Relaxed structures from a DFT study of the reaction O-H* + SiMe3(OMe) + NH3 → O-SiMe3* + MeOH + NH3 (first ligand exchange) on α-cristobalite SiO2(101) with 4.9 single silanols per nm²

They can include metastable forms and reference structures, such as a clean host or a free molecule. Learned potentials proposed many of the starting structures, and made any amorphous part.

A slab (C3H24O64Si33), relaxed in r2SCAN+rVV10 with the first 40 atoms held:
124
Lattice="12.8567 0 0 -2.0524 12.6918 0 0 0 27.5" pbc="T T F"
H 7.08 2.814 6
H 3.353 5.987 6
H -0.375 9.16 6
H 8.755 12.333 6
H 1.73 0.184 6.474
H 10.859 3.357 6.474
H 7.132 6.53 6.474
H 3.405 9.703 6.474
O 5.86 1.102 7.332
O 2.133 4.275 7.332
O 11.262 7.448 7.332
O 7.535 10.621 7.332
Si 6.589 2.542 7.355
Si 2.862 5.715 7.355
Si -0.866 8.888 7.355
Si 8.264 12.061 7.355
Si 2.254 0.294 7.843
O 9.266 0.518 7.774
Si 11.383 3.467 7.843
O 5.539 3.691 7.774
Si 7.656 6.64 7.843
O 1.812 6.864 7.774
Si 3.929 9.813 7.843
O 10.942 10.037 7.774
O 0 2.816 7.898
O 9.129 5.989 7.898
O 5.402 9.162 7.898
O 1.675 12.335 7.898
Si 5.232 0.017 8.345
O 2.383 1.84 8.29
Si 1.505 3.19 8.345
O 11.512 5.013 8.29
Si 10.634 6.363 8.345
O 7.785 8.186 8.29
Si 6.907 9.536 8.345
O 4.058 11.358 8.29
O 7.806 2.577 8.414
O 4.078 5.75 8.414
O 0.351 8.923 8.414
O 9.48 12.096 8.414
Si 9.109 1.721 8.849
Si 10.775 11.238 8.848
O 10.409 2.679 8.862
Si 5.378 4.892 8.852
O 6.679 5.849 8.863
Si 1.649 8.064 8.853
O 2.951 9.021 8.865
O -0.773 12.187 8.867
O 5.23 0.623 9.846
O 1.54 3.845 9.816
O 10.672 7.02 9.816
O 6.92 10.166 9.83
O 5.205 4.302 10.346
O 1.449 7.482 10.348
O 10.531 10.662 10.336
O 8.95 1.153 10.351
O 0.159 2.132 11.23
O 9.205 5.364 11.21
Si 4.626 0.422 11.329
Si 0.888 3.576 11.259
Si 10.001 6.771 11.254
O 5.462 8.567 11.318
Si 6.276 9.965 11.295
O 1.778 11.703 11.385
O -0.168 4.75 11.6
O 8.988 7.975 11.602
O 5.304 11.209 11.623
O 3.619 1.64 11.672
Si 11.068 10.835 11.85
Si 9.46 1.394 11.87
Si 5.703 4.545 11.869
Si 1.941 7.66 11.881
O -0.326 10.167 11.974
O 10.925 0.768 12.119
O 7.171 3.922 12.122
O 3.414 7.045 12.088
O 9.586 2.965 12.223
O 5.825 6.117 12.2
O 2.04 9.219 12.294
O -1.625 12.392 12.25
O 5.814 0.464 12.423
Si 12.482 1.097 12.365
O 2.051 3.635 12.379
Si 8.715 4.317 12.351
O 11.162 6.764 12.383
Si 4.945 7.461 12.39
O 7.461 9.969 12.397
Si 1.182 10.582 12.381
Si -0.386 5.883 12.739
O 8.406 0.66 12.841
Si 3.379 2.803 12.776
O 4.659 3.787 12.848
O 0.897 6.861 12.831
Si 8.764 9.088 12.758
O 10.048 10.072 12.847
Si 5.106 12.321 12.784
O -0.136 1.773 13.83
O 8.937 5.001 13.817
O 5.065 8.025 13.902
O 1.261 11.222 13.878
H 9.845 4.969 14.15
H 0.774 1.747 14.16
O 2.998 2.184 14.232
O -0.751 5.17 14.159
H 5.941 8.286 14.21
O 8.442 8.362 14.178
O 4.962 11.601 14.202
H -0.358 4.308 14.332
H 8.689 7.435 14.266
H 0.983 10.661 14.605
H 3.648 1.644 14.695
H 4.466 0.056 15.402
H 5.672 1.377 15.397
Si 4.65 11.862 15.802
C 5.351 0.46 15.902
H 3.294 9.807 15.887
H 8.587 0.723 16.178
H 4.897 9.518 16.537
C 4.08 10.242 16.509
H 7.013 11.745 16.499
C 6.205 12.471 16.618
H 5.091 0.714 16.931
H 3.699 10.355 17.526
H 6.056 12.635 17.688
